Relaxed structures: Pnnm CrB4(001) on Im-3m Nb(110)

3 cells of CrB4(001) on 10 of Nb(110), with [110] along [3-31]; the film is strained by +1.0% and −1.3% in the plane and +0.6% along its normal. The learned potential PET-MAD placed the film on the substrate, for up to three pairs of terminations. DFT then relaxed up to 6 Å on each side of the interface, with the rest of the substrate held and the rest of the film rigid, and the same atoms of each slab alone.

The interface (84 B, 21 Cr and 50 Nb atoms), relaxed in r2SCAN+rVV10:
155
Lattice="-4.7548 5.3795 0 -9.5097 -5.3795 0 0 0 33.6" pbc="T T F"
Nb -10.463 -2.694 6.958
Nb -7.61 -2.694 6.958
Nb -11.414 -0.004 6.958
Nb -8.561 -0.004 6.958
Nb -5.708 -0.004 6.958
Nb -2.855 -0.004 6.958
Nb -9.512 2.686 6.958
Nb -6.659 2.686 6.958
Nb -3.806 2.686 6.958
Nb -4.757 5.376 6.958
Nb -8.561 -4.036 9.183
Nb -12.365 -1.346 9.183
Nb -9.512 -1.346 9.183
Nb -6.659 -1.346 9.183
Nb -3.806 -1.346 9.183
Nb -10.463 1.343 9.183
Nb -7.61 1.343 9.183
Nb -4.757 1.343 9.183
Nb -1.904 1.343 9.183
Nb -5.708 4.033 9.183
Nb -10.461 -2.69 11.53
Nb -7.608 -2.69 11.53
Nb -4.755 -2.69 11.53
Nb -11.412 0 11.53
Nb -8.559 0 11.53
Nb -5.706 0 11.53
Nb -2.853 0 11.53
Nb 0 0 11.53
Nb -6.657 2.69 11.53
Nb -3.804 2.69 11.53
Nb -8.59 -4.024 13.838
Nb -12.386 -1.36 13.837
Nb -9.539 -1.314 13.779
Nb -6.662 -1.329 13.777
Nb -3.824 -1.317 13.838
Nb -7.659 1.341 13.845
Nb -10.447 1.36 13.826
Nb -4.734 1.37 13.823
Nb -5.701 4.067 13.79
Nb -1.915 1.338 13.872
Nb -7.591 -2.699 15.99
Nb -6.709 2.591 16.045
Nb -10.46 -2.644 16.149
Nb -11.474 0.021 16.144
Nb -5.827 -0.007 16.116
Nb -3.861 2.728 16.22
Nb -4.717 -2.602 16.274
Nb -2.846 0.047 16.27
Nb -9.44 -5.246 16.363
Nb -8.769 0.064 16.418
B -7.874 -3.886 18.031
B -10.6 1.385 18.019
B -7.817 1.611 18.054
Cr -6.761 -2.018 18.225
B -10.476 -0.359 18.208
B -12.427 -0.223 18.232
B -5.989 1.335 18.178
B -1.26 1.327 18.188
B -3.086 1.552 18.185
Cr -11.534 -2.092 18.305
B -5.639 -0.346 18.331
B -1.028 -0.33 18.316
B -7.364 -0.026 18.283
Cr -6.778 3.374 18.335
B -2.729 -0.046 18.517
B -5.486 -3.081 19.531
B -8.347 -2.822 19.521
Cr -9.13 -4.781 19.633
B -10.193 -3.048 19.585
B -9.923 -1.36 19.568
B -5.149 -1.396 19.627
B -12.844 -1.139 19.633
B -8.067 -1.125 19.578
Cr -9.139 0.601 19.601
B -5.468 2.318 19.588
B -8.382 2.573 19.561
B -3.632 2.565 19.591
B -5.156 3.998 19.628
B -3.35 -1.142 19.684
Cr -4.384 0.605 19.706
B -7.847 -3.804 21.009
Cr -6.766 -2.103 21.045
B -10.429 -0.378 21.022
B -12.287 -0.12 21.036
B -7.544 -0.128 21.024
B -10.735 1.311 21.008
B -5.996 1.312 21.038
B -1.219 1.32 21.036
B -7.853 1.57 21.021
Cr -11.512 -2.097 21.058
B -5.694 -0.384 21.05
B -0.928 -0.379 21.054
B -2.773 -0.117 21.068
B -3.088 1.579 21.051
Cr -6.765 3.28 21.073
Cr -9.14 -4.787 22.466
B -10.242 -3.074 22.465
B -5.487 -3.074 22.465
B -8.361 -2.802 22.466
B -9.914 -1.391 22.466
B -5.16 -1.391 22.466
B -12.793 -1.119 22.466
B -8.038 -1.119 22.466
B -3.283 -1.119 22.466
Cr -9.14 0.593 22.466
Cr -4.385 0.593 22.466
B -5.487 2.306 22.465
B -8.361 2.577 22.466
B -3.606 2.577 22.466
B -5.16 3.988 22.466
B -7.859 -3.805 23.875
Cr -11.516 -2.095 23.863
Cr -6.761 -2.095 23.863
B -10.416 -0.389 23.876
B -5.661 -0.389 23.876
B -0.906 -0.389 23.876
B -12.279 -0.104 23.877
B -7.524 -0.104 23.877
B -2.77 -0.104 23.877
B -10.758 1.29 23.877
B -6.003 1.29 23.877
B -1.248 1.29 23.877
B -7.859 1.574 23.875
B -3.104 1.574 23.875
Cr -6.761 3.285 23.863
Cr -9.139 -4.787 25.269
B -10.223 -3.063 25.314
B -5.468 -3.063 25.314
B -12.808 -1.129 25.319
B -8.053 -1.129 25.319
B -3.298 -1.129 25.319
Cr -9.139 0.593 25.269
Cr -4.384 0.593 25.269
B -5.468 2.317 25.314
B -8.405 -2.8 25.353
B -9.875 -1.391 25.355
B -5.12 -1.391 25.355
B -8.405 2.58 25.353
B -3.65 2.58 25.353
B -5.12 3.989 25.355
B -12.166 -0.048 26.527
B -7.412 -0.048 26.527
B -2.657 -0.048 26.527
B -10.866 1.238 26.526
B -6.111 1.238 26.526
B -1.356 1.238 26.526
B -7.772 -3.823 26.599
Cr -11.515 -2.097 26.566
Cr -6.76 -2.097 26.566
B -10.507 -0.368 26.604
B -5.752 -0.368 26.604
B -0.997 -0.368 26.604
B -7.772 1.556 26.599
B -3.017 1.556 26.599
Cr -6.76 3.283 26.566

The strained slab of Pnnm CrB4(001) alone (84 B and 21 Cr atoms), relaxed in r2SCAN+rVV10:
105
Lattice="-4.7548 5.3795 0 -9.5097 -5.3795 0 0 0 21.6" pbc="T T F"
B -7.816 -3.748 6.614
B -10.563 -0.336 6.613
B -5.809 -0.336 6.614
B -1.054 -0.336 6.614
B -7.816 1.632 6.614
B -3.061 1.632 6.614
Cr -11.568 -2.042 6.709
Cr -6.813 -2.042 6.709
B -12.201 0.031 6.724
B -7.447 0.031 6.724
B -2.692 0.031 6.724
B -10.933 1.265 6.723
B -6.178 1.265 6.723
B -1.423 1.265 6.723
Cr -6.813 3.338 6.709
Cr -9.19 -4.732 7.923
B -10.278 -3.007 7.94
B -5.523 -3.007 7.94
B -8.459 -2.73 7.901
B -9.921 -1.354 7.901
B -5.166 -1.354 7.901
B -12.857 -1.077 7.94
B -8.103 -1.077 7.94
B -3.348 -1.077 7.94
Cr -9.19 0.648 7.923
Cr -4.435 0.648 7.923
B -5.523 2.372 7.94
B -8.459 2.65 7.901
B -3.704 2.65 7.901
B -5.166 4.025 7.901
B -7.911 -3.748 9.373
Cr -11.568 -2.042 9.407
Cr -6.813 -2.042 9.407
B -10.47 -0.336 9.373
B -5.715 -0.336 9.373
B -0.96 -0.336 9.373
B -12.335 -0.06 9.379
B -7.58 -0.06 9.379
B -2.825 -0.06 9.379
B -10.801 1.356 9.378
B -6.047 1.356 9.378
B -1.292 1.356 9.378
B -7.911 1.631 9.373
B -3.156 1.631 9.373
Cr -6.813 3.338 9.407
Cr -9.192 -4.732 10.802
B -10.293 -3.019 10.801
B -5.538 -3.019 10.801
B -8.412 -2.748 10.802
B -9.966 -1.337 10.802
B -5.211 -1.337 10.802
B -12.844 -1.065 10.802
B -8.089 -1.065 10.802
B -3.335 -1.065 10.802
Cr -9.191 0.647 10.802
Cr -4.437 0.647 10.802
B -5.538 2.36 10.801
B -8.412 2.632 10.802
B -3.657 2.632 10.802
B -5.211 4.043 10.802
B -7.911 -3.751 12.211
Cr -11.567 -2.04 12.199
Cr -6.812 -2.04 12.199
B -10.467 -0.335 12.212
B -5.712 -0.335 12.212
B -0.957 -0.335 12.212
B -12.331 -0.05 12.213
B -7.576 -0.05 12.213
B -2.821 -0.05 12.213
B -10.809 1.344 12.213
B -6.054 1.344 12.213
B -1.3 1.344 12.213
B -7.911 1.629 12.211
B -3.156 1.629 12.211
Cr -6.812 3.339 12.199
Cr -9.19 -4.732 13.605
B -10.274 -3.009 13.65
B -5.519 -3.009 13.65
Cr -9.19 0.647 13.605
Cr -4.436 0.647 13.605
B -5.519 2.371 13.65
B -8.456 -2.745 13.688
B -9.926 -1.336 13.691
B -5.171 -1.336 13.691
B -12.859 -1.074 13.654
B -8.104 -1.074 13.654
B -3.349 -1.074 13.654
B -8.456 2.634 13.688
B -3.701 2.634 13.688
B -5.171 4.043 13.691
B -7.823 -3.769 14.935
Cr -11.566 -2.043 14.902
Cr -6.811 -2.043 14.902
B -10.558 -0.314 14.94
B -5.804 -0.314 14.94
B -1.049 -0.314 14.94
B -12.218 0.006 14.862
B -7.463 0.006 14.862
B -2.708 0.006 14.862
B -10.918 1.292 14.862
B -6.163 1.292 14.862
B -1.408 1.292 14.862
B -7.823 1.611 14.935
B -3.068 1.611 14.935
Cr -6.811 3.337 14.902
